Relaxed structures: Fd-3m NdMg2(100) on F-43m AlP(100)

4 cells of NdMg2(100) on 10 of AlP(100), with [01-1] along [02-1]; the film is strained by −0.2% and −0.2% in the plane and +0.2% along its normal. The learned potential PET-MAD placed the film on the substrate, for up to three pairs of terminations. DFT then relaxed up to 6 Å on each side of the interface, with the rest of the substrate held and the rest of the film rigid, and the same atoms of each slab alone.

The strained slab of Fd-3m NdMg2(100) alone (48 Mg and 24 Nd atoms), relaxed in r2SCAN+rVV10:
72
Lattice="-3.8633 11.59 0 -11.59 -3.8633 0 0 0 25.6" pbc="T T F"
Nd -10.999 -2.067 7.067
Nd -5.206 -0.126 7.067
Nd -12.934 3.741 7.067
Nd -7.136 5.659 7.068
Mg -8.604 0.39 7.787
Mg -2.8 2.325 7.788
Mg -9.544 3.209 7.787
Mg -3.738 5.144 7.788
Mg -10.526 6.189 7.788
Mg -4.741 8.117 7.788
Mg -11.466 9.006 7.788
Mg -5.68 10.935 7.788
Nd -11.968 0.836 8.96
Nd -6.171 2.768 8.986
Nd -13.897 6.631 8.987
Nd -8.105 8.562 8.962
Mg -9.556 -1.585 9.985
Mg -6.651 -0.606 9.985
Mg -3.764 0.356 9.985
Mg -0.853 1.315 9.985
Mg -11.491 4.219 9.985
Mg -8.579 5.178 9.986
Mg -5.693 6.141 9.985
Mg -2.788 7.12 9.985
Nd -9.083 1.796 11.039
Nd -3.26 3.736 11.039
Nd -10.987 7.6 11.036
Nd -5.22 9.522 11.037
Mg -11.484 -0.613 12.156
Mg -5.689 1.319 12.156
Mg -12.45 2.284 12.156
Mg -6.655 4.216 12.156
Mg -13.416 5.182 12.156
Mg -7.621 7.114 12.156
Mg -14.382 8.079 12.156
Mg -8.587 10.011 12.156
Nd -8.104 -1.096 13.24
Nd -2.309 0.836 13.24
Nd -10.035 4.699 13.24
Nd -4.24 6.631 13.24
Mg -10.522 1.313 14.345
Mg -7.62 2.284 14.345
Mg -4.727 3.244 14.345
Mg -1.825 4.216 14.345
Mg -12.454 7.107 14.345
Mg -9.552 8.079 14.345
Mg -6.659 9.039 14.345
Mg -3.756 10.011 14.345
Nd -11.007 -2.062 15.547
Nd -5.212 -0.13 15.547
Nd -12.939 3.733 15.547
Nd -7.144 5.665 15.547
Mg -8.597 0.366 16.523
Mg -2.802 2.298 16.523
Mg -9.552 3.232 16.519
Mg -3.757 5.164 16.519
Mg -10.529 6.161 16.523
Mg -4.734 8.093 16.523
Mg -11.483 9.027 16.519
Mg -5.689 10.959 16.519
Nd -11.976 0.824 17.574
Nd -6.181 2.755 17.574
Nd -13.908 6.619 17.574
Nd -8.113 8.551 17.574
Mg -9.561 -1.589 18.607
Mg -6.654 -0.618 18.608
Mg -3.766 0.343 18.607
Mg -0.859 1.313 18.608
Mg -11.493 4.206 18.607
Mg -8.586 5.177 18.608
Mg -5.698 6.138 18.607
Mg -2.791 7.108 18.608

The interface (70 Al, 48 Mg, 24 Nd and 70 P atoms), relaxed in r2SCAN+rVV10:
212
Lattice="-3.8633 11.59 0 -11.59 -3.8633 0 0 0 44.8" pbc="T T F"
Al -9.655 -1.929 7.116
P -5.792 -0.247 7.088
P -9.658 0.253 7.089
P -1.931 0.253 7.089
Al -13.518 1.935 7.116
Al -5.791 1.935 7.116
P -9.656 3.616 7.088
P -1.929 3.616 7.088
P -13.521 4.116 7.089
P -5.794 4.116 7.089
Al -9.655 5.798 7.116
P -13.519 7.479 7.088
P -5.792 7.479 7.088
P -9.658 7.98 7.089
Al -5.791 9.661 7.116
Al -11.589 -3.863 8.496
Al -11.59 -0.003 8.499
Al -7.725 0 8.496
Al -3.864 -0.003 8.499
Al -11.589 3.863 8.496
Al -7.727 3.86 8.499
Al -3.862 3.863 8.496
Al -11.59 7.724 8.499
Al -7.725 7.727 8.496
Al -3.864 7.724 8.499
P -11.573 -1.934 9.889
P -7.743 -1.933 9.886
P -11.607 1.93 9.886
P -7.709 1.929 9.889
P -3.88 1.931 9.886
P -11.573 5.792 9.889
P -7.743 5.794 9.886
P -3.846 5.792 9.889
P -7.709 9.656 9.889
P -3.88 9.657 9.886
Al -5.795 -1.933 11.239
Al -9.658 1.931 11.239
Al -1.932 1.931 11.239
Al -13.522 5.794 11.239
Al -5.795 5.794 11.239
Al -9.655 -1.931 11.264
Al -13.519 1.932 11.264
Al -5.792 1.932 11.264
Al -9.656 5.796 11.264
Al -5.792 9.659 11.264
P -9.658 0 12.616
P -5.795 0 12.616
P -1.932 0 12.616
P -13.522 3.863 12.616
P -9.658 3.863 12.616
P -5.795 3.863 12.616
P -1.932 3.863 12.616
P -13.522 7.727 12.616
P -9.658 7.727 12.616
P -5.795 7.727 12.616
Al -11.59 0 13.982
Al -7.727 0 13.982
Al -3.863 0 13.982
Al 0 0 13.982
Al -11.59 3.863 13.982
Al -7.727 3.863 13.982
Al -3.863 3.863 13.982
Al -11.59 7.727 13.982
Al -7.727 7.727 13.982
Al -3.863 7.727 13.982
P -11.59 -1.932 15.348
P -7.727 -1.932 15.348
P -11.59 1.932 15.348
P -7.727 1.932 15.348
P -3.863 1.932 15.348
P -11.59 5.795 15.348
P -7.727 5.795 15.348
P -3.863 5.795 15.348
P -7.727 9.658 15.348
P -3.863 9.658 15.348
Al -9.658 -1.932 16.713
Al -5.795 -1.932 16.713
Al -9.658 1.932 16.713
Al -5.795 1.932 16.713
Al -1.932 1.932 16.713
Al -13.522 5.795 16.713
Al -9.658 5.795 16.713
Al -5.795 5.795 16.713
Al -1.932 5.795 16.713
Al -5.795 9.658 16.713
P -9.658 0 18.079
P -5.795 0 18.079
P -1.932 0 18.079
P -13.522 3.863 18.079
P -9.658 3.863 18.079
P -5.795 3.863 18.079
P -1.932 3.863 18.079
P -13.522 7.727 18.079
P -9.658 7.727 18.079
P -5.795 7.727 18.079
Al -11.582 0.063 19.427
Al -3.866 3.85 19.444
Al -7.736 7.712 19.44
Al -3.864 7.684 19.435
Al -3.869 11.587 19.395
Al -7.73 0.009 19.472
Al -3.864 0.005 19.453
Al -7.739 3.837 19.481
Al -11.581 3.872 19.458
Al -11.575 7.728 19.483
P -11.583 -1.912 20.68
P -3.868 9.652 20.726
P -3.829 1.935 20.832
P -11.575 1.964 20.846
P -7.832 5.798 20.822
P -3.884 5.76 20.832
P -7.713 9.642 20.807
P -7.663 -1.916 20.878
P -7.794 1.907 20.896
P -11.505 5.783 20.858
Al -13.518 5.798 22.042
Al -9.711 -1.864 22.072
Al -1.829 1.973 22.134
Al -5.883 5.857 22.104
Al -5.756 9.683 22.125
Al -5.788 1.905 22.163
Al -1.929 5.728 22.192
Al -9.57 9.556 22.264
Al -9.726 1.997 22.368
Al -9.655 5.76 22.403
P -13.636 3.881 23.41
P -6.103 3.877 23.438
P -13.522 7.741 23.388
P -1.548 0.029 23.498
P -9.964 -0.033 23.571
P -5.434 -0.019 23.561
P -1.896 3.818 23.63
P -5.908 7.804 23.561
P -9.633 7.7 23.832
P -9.782 3.874 23.967
Mg -7.718 -0.539 24.463
Al -3.917 7.172 24.746
Mg -3.547 10.096 24.728
Al -3.359 0.637 24.773
Mg -4.113 3.913 24.839
Al -7.759 2.82 24.856
Al -11.817 7.665 24.982
Mg -7.909 9.329 25.055
Nd -11.235 -2.077 25.172
Al -11.942 0.904 25.261
Nd -7.315 5.982 25.305
Nd -12.245 4.101 25.811
Nd -5.708 1.004 26.398
Mg -9.085 0.717 26.762
Mg -2.654 2.723 27.035
Mg -7.413 -1.994 27.086
Mg -1.895 -0.279 27.069
Mg -3.447 5.734 27.076
Mg -10.283 6.735 27.132
Mg -4.732 8.577 27.104
Mg -9.205 3.696 27.162
Nd -13.643 7.12 27.878
Nd -11.928 1.262 28.279
Nd -5.941 3.567 28.277
Nd -7.98 9.095 28.384
Mg -0.734 1.717 29.106
Mg -9.489 -1.147 29.168
Mg -11.343 4.722 29.215
Mg -8.442 5.714 29.215
Mg -5.557 6.701 29.249
Mg -2.647 7.678 29.202
Mg -6.662 -0.101 29.314
Mg -3.709 0.888 29.277
Nd -9 2.226 30.227
Nd -3.171 4.25 30.241
Nd -10.976 8.089 30.32
Nd -5.125 10.051 30.356
Mg -10.431 -3.006 31.409
Mg -4.636 -1.075 31.409
Mg -11.397 -0.109 31.409
Mg -5.602 1.823 31.409
Mg -12.363 2.789 31.409
Mg -6.568 4.72 31.409
Mg -13.329 5.686 31.409
Mg -7.534 7.618 31.409
Nd -8.019 -0.596 32.478
Nd -2.224 1.336 32.478
Nd -9.951 5.199 32.478
Nd -4.156 7.131 32.478
Mg -10.43 1.818 33.597
Mg -7.533 2.787 33.596
Mg -4.635 3.749 33.597
Mg -1.738 4.719 33.596
Mg -12.362 7.613 33.597
Mg -9.464 8.582 33.596
Mg -6.567 9.544 33.597
Mg -3.669 10.514 33.596
Nd -10.947 -1.568 34.712
Nd -5.152 0.364 34.712
Nd -12.879 4.227 34.712
Nd -7.084 6.159 34.712
Mg -7.539 -2.041 35.794
Mg -1.744 -0.109 35.794
Mg -8.502 0.848 35.797
Mg -2.707 2.78 35.797
Mg -9.47 3.754 35.794
Mg -3.675 5.686 35.794
Mg -10.433 6.643 35.797
Mg -4.638 8.575 35.797
Nd -11.852 1.337 36.751
Nd -6.057 3.269 36.751
Nd -13.784 7.132 36.751
Nd -7.989 9.064 36.751
Mg -12.088 -1.96 37.732
Mg -6.293 -0.028 37.732
Mg -14.02 3.835 37.732
Mg -8.225 5.767 37.732

The strained slab of Fd-3m NdMg2(100) alone (48 Mg and 24 Nd atoms), relaxed in r2SCAN+rVV10:
72
Lattice="-3.8633 11.59 0 -11.59 -3.8633 0 0 0 25.92" pbc="T T F"
Mg -9.353 8.556 6.636
Mg -6.504 9.504 6.621
Mg -4.975 3.576 6.735
Mg -14.915 6.709 6.783
Nd -11.004 -1.541 7.809
Nd -5.123 0.29 7.776
Nd -12.874 4.073 7.8
Nd -7.066 6.118 7.777
Mg -7.642 -2.125 8.587
Mg -8.55 0.818 8.617
Mg -9.492 3.638 8.614
Mg -10.528 6.538 8.587
Mg -1.713 -0.121 8.67
Mg -2.729 2.756 8.686
Mg -3.666 5.581 8.685
Mg -4.584 8.493 8.669
Nd -8.062 8.983 9.601
Nd -6.119 3.196 9.731
Nd -13.825 7.068 9.826
Nd -11.891 1.259 9.878
Mg -9.497 -1.146 10.837
Mg -6.598 -0.186 10.826
Mg -11.427 4.639 10.835
Mg -8.532 5.613 10.826
Mg -3.701 0.774 10.853
Mg -0.802 1.763 10.863
Mg -5.636 6.584 10.853
Mg -2.723 7.532 10.861
Nd -9.024 2.228 11.924
Nd -10.933 8.028 11.911
Nd -5.181 9.946 11.934
Nd -3.232 4.157 11.976
Mg -10.459 -3.077 13.022
Mg -4.664 -1.145 13.022
Mg -11.425 -0.18 13.022
Mg -5.63 1.752 13.022
Mg -12.391 2.718 13.022
Mg -6.596 4.65 13.022
Mg -13.356 5.615 13.022
Mg -7.561 7.547 13.022
Nd -8.047 -0.667 14.091
Nd -2.252 1.265 14.091
Nd -9.979 5.128 14.091
Nd -4.184 7.06 14.091
Mg -10.458 1.747 15.211
Mg -7.56 2.716 15.21
Mg -4.663 3.678 15.211
Mg -1.765 4.648 15.21
Mg -12.389 7.542 15.211
Mg -9.492 8.511 15.21
Mg -6.595 9.473 15.211
Mg -3.697 10.443 15.21
Nd -10.975 -1.639 16.325
Nd -5.18 0.293 16.325
Nd -12.907 4.156 16.325
Nd -7.112 6.088 16.325
Mg -7.566 -2.112 17.408
Mg -1.771 -0.18 17.408
Mg -8.53 0.777 17.41
Mg -2.734 2.709 17.41
Mg -9.498 3.683 17.408
Mg -3.703 5.615 17.408
Mg -10.461 6.572 17.41
Mg -4.666 8.504 17.41
Nd -11.88 1.266 18.364
Nd -6.085 3.198 18.364
Nd -13.812 7.061 18.364
Nd -8.017 8.993 18.364
Mg -12.116 -2.03 19.345
Mg -6.321 -0.099 19.345
Mg -14.047 3.764 19.345
Mg -8.252 5.696 19.345

The interface (70 Al, 48 Mg, 24 Nd and 70 P atoms), relaxed in r2SCAN+rVV10:
212
Lattice="-3.8633 11.59 0 -11.59 -3.8633 0 0 0 43.2" pbc="T T F"
P -5.792 -0.247 6.524
P -9.658 0.253 6.525
P -1.931 0.253 6.525
P -9.656 3.616 6.524
P -1.929 3.616 6.524
P -13.521 4.116 6.525
P -5.794 4.116 6.525
P -13.519 7.479 6.524
P -5.792 7.479 6.524
P -9.658 7.98 6.525
Al -9.655 -1.929 6.552
Al -13.518 1.935 6.552
Al -5.791 1.935 6.552
Al -9.655 5.798 6.552
Al -5.791 9.661 6.552
Al -11.589 -3.863 7.932
Al -11.59 -0.003 7.935
Al -7.725 0 7.932
Al -3.864 -0.003 7.935
Al -11.589 3.863 7.932
Al -7.727 3.86 7.935
Al -3.862 3.863 7.932
Al -11.59 7.724 7.935
Al -7.725 7.727 7.932
Al -3.864 7.724 7.935
P -11.573 -1.934 9.325
P -7.743 -1.933 9.322
P -11.607 1.93 9.322
P -7.709 1.929 9.325
P -3.88 1.931 9.322
P -11.573 5.792 9.325
P -7.743 5.794 9.322
P -3.846 5.792 9.325
P -7.709 9.656 9.325
P -3.88 9.657 9.322
Al -9.655 -1.931 10.7
Al -5.795 -1.933 10.675
Al -13.519 1.932 10.7
Al -9.658 1.931 10.675
Al -5.792 1.932 10.7
Al -1.932 1.931 10.675
Al -13.522 5.794 10.675
Al -9.656 5.796 10.7
Al -5.795 5.794 10.675
Al -5.792 9.659 10.7
P -9.658 0 12.052
P -5.795 0 12.052
P -1.932 0 12.052
P -13.522 3.863 12.052
P -9.658 3.863 12.052
P -5.795 3.863 12.052
P -1.932 3.863 12.052
P -13.522 7.727 12.052
P -9.658 7.727 12.052
P -5.795 7.727 12.052
Al -11.59 0 13.418
Al -7.727 0 13.418
Al -3.863 0 13.418
Al 0 0 13.418
Al -11.59 3.863 13.418
Al -7.727 3.863 13.418
Al -3.863 3.863 13.418
Al -11.59 7.727 13.418
Al -7.727 7.727 13.418
Al -3.863 7.727 13.418
P -11.59 -1.932 14.784
P -7.727 -1.932 14.784
P -11.59 1.932 14.784
P -7.727 1.932 14.784
P -3.863 1.932 14.784
P -11.59 5.795 14.784
P -7.727 5.795 14.784
P -3.863 5.795 14.784
P -7.727 9.658 14.784
P -3.863 9.658 14.784
Al -9.658 -1.932 16.149
Al -5.795 -1.932 16.149
Al -9.658 1.932 16.149
Al -5.795 1.932 16.149
Al -1.932 1.932 16.149
Al -13.522 5.795 16.149
Al -9.658 5.795 16.149
Al -5.795 5.795 16.149
Al -1.932 5.795 16.149
Al -5.795 9.658 16.149
P -9.658 0 17.515
P -5.795 0 17.515
P -1.932 0 17.515
P -13.522 3.863 17.515
P -9.658 3.863 17.515
P -5.795 3.863 17.515
P -1.932 3.863 17.515
P -13.522 7.727 17.515
P -9.658 7.727 17.515
P -5.795 7.727 17.515
Al -11.589 -3.858 18.851
Al -11.601 0.023 18.897
Al -7.729 0.001 18.88
Al -3.871 0.042 18.886
Al -11.606 3.841 18.894
Al -7.727 3.873 18.865
Al -3.847 3.873 18.898
Al -11.588 7.691 18.87
Al -7.723 7.722 18.891
Al -3.851 7.7 18.897
P -7.728 -1.964 20.208
P -11.66 -1.942 20.216
P -7.741 1.954 20.234
P -7.737 9.69 20.222
P -3.793 9.675 20.203
P -11.675 1.938 20.311
P -3.864 1.963 20.296
P -11.617 5.769 20.262
P -7.706 5.773 20.262
P -3.759 5.779 20.3
Al -9.712 -2.069 21.502
Al -5.733 9.796 21.494
Al -9.693 1.964 21.563
Al -5.84 1.97 21.622
Al -5.718 5.748 21.588
Al -9.665 5.784 21.594
Al -9.675 9.644 21.6
Al -1.921 1.986 21.692
Al -13.538 5.736 21.683
Al -1.927 5.783 21.872
P -9.631 -0.079 22.693
P -5.796 7.81 22.674
P -5.817 0.017 23.03
P -1.876 0.035 23.054
P -9.831 3.807 23.062
P -5.733 3.905 23.102
P -13.575 7.684 23.051
P -9.616 7.687 23.058
P -1.951 3.819 23.324
P -13.493 3.893 23.302
Al -3.813 -1.219 23.588
Al -11.629 8.917 23.601
Al -7.855 4.762 23.821
Al -4.11 8.033 24.248
Al -11.311 -0.315 24.279
Nd -3.992 1.905 24.4
Nd -11.499 5.786 24.409
Nd -8.071 0.101 24.925
Nd -7.27 7.62 24.975
Mg -10.191 -3.13 25.543
Mg -5.222 10.816 25.539
Mg -12.097 2.344 25.619
Mg -3.435 5.319 25.569
Mg -9.185 3.281 25.854
Mg -6.257 4.093 25.921
Mg -4.611 -1.133 26.168
Mg -10.749 8.772 26.17
Nd -12.562 -0.866 26.927
Nd -2.89 8.499 26.925
Nd -8.716 6.289 27.363
Nd -6.672 1.155 27.452
Mg -10.099 1.338 27.949
Mg -5.343 6.229 27.945
Mg -9.085 -1.515 28.001
Mg -3.219 0.537 27.967
Mg -4.26 3.403 27.981
Mg -11.168 4.188 27.963
Mg -12.165 7.07 27.952
Mg -6.31 9.122 28.018
Nd -15.427 7.667 28.949
Nd -1.925 5.737 29.087
Nd -9.621 9.595 29.134
Nd -7.726 3.791 29.21
Mg -11.085 -0.548 30.202
Mg -8.188 0.418 30.202
Mg -5.29 1.383 30.202
Mg -2.393 2.349 30.202
Mg -13.017 5.247 30.202
Mg -10.119 6.213 30.202
Mg -7.222 7.178 30.202
Mg -4.324 8.144 30.202
Nd -10.602 2.832 31.286
Nd -4.807 4.764 31.286
Nd -12.534 8.627 31.286
Nd -6.739 10.559 31.286
Mg -12.049 -2.473 32.391
Mg -6.253 -0.542 32.391
Mg -7.221 2.349 32.392
Mg -13.98 3.322 32.391
Mg -1.426 4.28 32.392
Mg -8.185 5.253 32.391
Mg -9.153 8.144 32.392
Mg -3.358 10.075 32.392
Nd -9.64 -0.06 33.593
Nd -3.845 1.872 33.593
Nd -11.572 5.735 33.593
Nd -5.777 7.667 33.593
Mg -12.068 2.35 34.569
Mg -9.139 3.326 34.565
Mg -6.273 4.282 34.569
Mg -3.344 5.257 34.565
Mg -14 8.145 34.569
Mg -11.07 9.121 34.565
Mg -8.205 10.076 34.569
Mg -5.275 11.052 34.565
Nd -12.53 -1.017 35.62
Nd -6.735 0.915 35.62
Nd -14.462 4.778 35.62
Nd -8.666 6.71 35.62
Mg -9.151 -1.501 36.653
Mg -3.356 0.431 36.653
Mg -10.115 1.386 36.654
Mg -4.32 3.318 36.654
Mg -11.083 4.294 36.653
Mg -5.288 6.226 36.653
Mg -12.047 7.181 36.654
Mg -6.252 9.113 36.654
